Relaxed structures from a DFT study of interstitial Si in Zr2Si (I4/mcm)

They can include metastable forms and reference structures, such as a clean host or a free molecule. Learned potentials proposed many of the starting structures, and made any amorphous part.

A periodic cell (Si33Zr64), relaxed in r2SCAN:
97
Lattice="0 13.2574 0 -13.2574 0 0 -6.6287 6.6287 10.5964" pbc="T T T"
Si -3.323 3.298 1.292
Si -13.274 6.649 1.321
Si -9.946 9.977 1.32
Si -6.595 13.284 1.292
Si -10.03 3.372 1.379
Si -6.669 6.732 1.378
Si -3.307 9.936 1.354
Si -13.233 13.268 1.354
Zr -7.696 4.399 2.627
Zr -12.242 2.29 2.661
Zr -5.56 2.263 2.657
Zr -14.309 4.382 2.654
Zr -11.011 5.624 2.658
Zr -4.373 5.601 2.656
Zr -8.921 7.714 2.657
Zr -2.273 7.682 2.658
Zr -12.211 8.914 2.654
Zr -5.587 8.945 2.66
Zr -14.281 10.984 2.681
Zr -7.679 11.012 2.654
Zr -10.979 12.233 2.658
Zr -4.343 12.204 2.689
Zr -8.898 14.334 2.656
Zr -2.243 14.304 2.689
Si -9.959 3.342 3.968
Si -3.316 3.323 3.983
Si -13.267 6.649 3.985
Si -6.639 6.662 3.968
Si -9.946 9.97 3.984
Si -3.307 9.953 3.983
Si -13.25 13.267 3.983
Si -6.62 13.277 3.983
Zr -12.217 4.38 5.298
Zr -5.586 4.379 5.285
Zr -15.531 5.606 5.297
Zr -8.899 5.602 5.295
Zr -10.987 7.69 5.291
Zr -4.363 7.695 5.297
Zr -14.304 8.918 5.309
Zr -7.677 8.92 5.298
Zr -12.215 11.007 5.309
Zr -5.588 11.009 5.295
Zr -15.527 12.23 5.298
Zr -8.902 12.234 5.297
Zr -10.992 14.324 5.297
Zr -4.358 14.319 5.302
Zr -14.305 15.549 5.295
Zr -7.676 15.547 5.285
Si -13.249 6.648 6.611
Si -6.621 6.638 6.61
Si -16.588 9.971 6.625
Si -9.945 9.952 6.611
Si -13.268 13.29 6.626
Si -6.638 13.278 6.609
Si -16.575 16.598 6.609
Si -9.935 16.581 6.61
Zr -17.608 5.605 7.935
Zr -10.972 5.575 7.904
Zr -15.527 7.705 7.937
Zr -8.871 7.675 7.904
Zr -12.188 8.892 7.937
Zr -5.613 8.919 7.932
Zr -7.68 11.011 7.939
Zr -11.002 12.229 7.938
Zr -17.64 12.253 7.936
Zr -15.549 14.343 7.936
Zr -8.902 14.311 7.935
Zr -5.582 15.543 7.94
Zr -12.216 15.573 7.933
Zr -14.308 17.64 7.939
Zr -7.652 17.613 7.912
Zr -14.325 11.027 7.966
Si -6.605 6.639 9.239
Si -16.659 10.001 9.215
Si -13.297 13.361 9.216
Si -9.936 16.565 9.24
Si -13.224 6.655 9.302
Si -9.951 9.927 9.301
Si -6.645 13.278 9.273
Si -16.575 16.605 9.273
Zr -10.538 7.243 10.595
Zr -17.648 7.713 10.595
Zr -14.645 8.902 10.595
Si -12.203 8.9 10.595
Zr -7.676 8.889 10.595
Zr -18.882 11.017 10.595
Zr -12.198 11.344 10.595
Zr -8.918 12.218 10.595
Zr -15.548 12.251 10.595
Zr -17.632 14.335 10.595
Zr -11.009 14.351 10.595
Zr -7.676 15.534 10.595
Zr -14.314 15.584 10.595
Zr -18.831 17.637 10.595
Zr -12.185 17.638 10.595
Zr -8.743 18.703 10.595
Zr -15.515 18.878 10.595

A periodic cell (Si33Zr64), relaxed in r2SCAN:
97
Lattice="0 13.2574 0 -13.2574 0 0 -6.6287 6.6287 10.5964" pbc="T T T"
Zr -4.374 1.053 0.002
Zr -7.721 2.224 0.046
Zr -5.591 4.359 0.007
Zr -8.884 5.571 0.001
Zr -10.976 7.68 0.005
Zr -4.356 7.671 0.003
Zr -7.671 8.902 0.004
Zr -5.583 10.992 0.011
Zr -2.311 12.2 0.002
Si -9.941 0.893 1.319
Si -9.94 3.341 1.32
Si -3.311 3.325 1.321
Si -13.253 6.631 1.319
Si -6.627 6.631 1.322
Si -3.311 9.932 1.321
Si -9.94 9.971 1.32
Si -13.282 13.258 1.28
Si -6.597 13.257 1.361
Zr -12.158 2.224 2.595
Zr -14.288 4.359 2.635
Zr -10.996 5.571 2.64
Zr -4.359 5.587 2.648
Zr -8.904 7.68 2.636
Zr -2.266 7.671 2.638
Zr -12.208 8.902 2.637
Zr -5.578 8.898 2.644
Zr -14.296 10.993 2.629
Zr -4.311 12.2 2.639
Zr -2.248 14.311 2.639
Zr -5.529 2.27 2.663
Zr -7.655 4.377 2.659
Zr -7.657 11.004 2.687
Zr -10.996 12.192 2.671
Zr -8.534 14.45 3.143
Si -3.288 3.321 3.974
Si -9.954 3.356 4.037
Si -13.257 6.63 3.957
Si -6.641 6.632 3.965
Si -3.293 9.939 3.963
Si -9.948 9.954 3.973
Si -13.239 13.265 3.957
Si -6.463 13.181 4.085
Zr -12.218 4.364 5.3
Zr -5.556 4.376 5.298
Zr -15.522 5.592 5.287
Zr -8.925 5.598 5.287
Zr -11.004 7.679 5.288
Zr -4.362 7.671 5.273
Zr -14.293 8.898 5.289
Zr -7.694 8.9 5.278
Zr -12.215 10.994 5.294
Zr -5.545 10.963 5.313
Zr -15.498 12.213 5.286
Zr -8.865 12.196 5.341
Zr -10.977 14.299 5.334
Zr -4.294 14.309 5.327
Zr -14.28 15.527 5.286
Zr -7.589 15.565 5.423
Si -13.261 6.631 6.614
Si -6.681 6.616 6.582
Si -9.967 9.948 6.617
Si -16.546 9.955 6.6
Si -13.247 13.26 6.624
Si -16.541 16.576 6.62
Si -9.962 16.583 6.637
Si -6.571 13.245 6.655
Zr -5.662 8.936 7.813
Zr -17.643 5.567 7.896
Zr -15.531 7.671 7.904
Zr -8.957 7.68 7.911
Zr -14.29 10.993 7.937
Zr -7.694 11.005 7.939
Zr -17.583 12.227 7.95
Zr -15.504 14.308 7.949
Zr -12.215 15.527 7.948
Zr -14.292 17.622 7.943
Zr -7.706 17.592 7.924
Zr -11.01 5.584 7.951
Zr -12.228 8.899 7.951
Zr -10.986 12.221 7.951
Zr -8.889 14.3 7.965
Zr -5.557 15.528 7.959
Si -6.788 6.552 9.152
Si -16.554 9.985 9.2
Si -13.269 6.636 9.281
Si -9.962 9.95 9.264
Si -13.252 13.259 9.281
Si -6.611 13.26 9.272
Si -16.56 16.583 9.265
Si -9.958 16.567 9.275
Zr -17.975 7.822 10.091
Zr -7.722 8.899 10.575
Zr -18.854 11.005 10.579
Zr -8.892 12.215 10.59
Zr -7.673 15.527 10.594
Zr -18.851 17.632 10.551
Zr -15.511 18.82 10.566
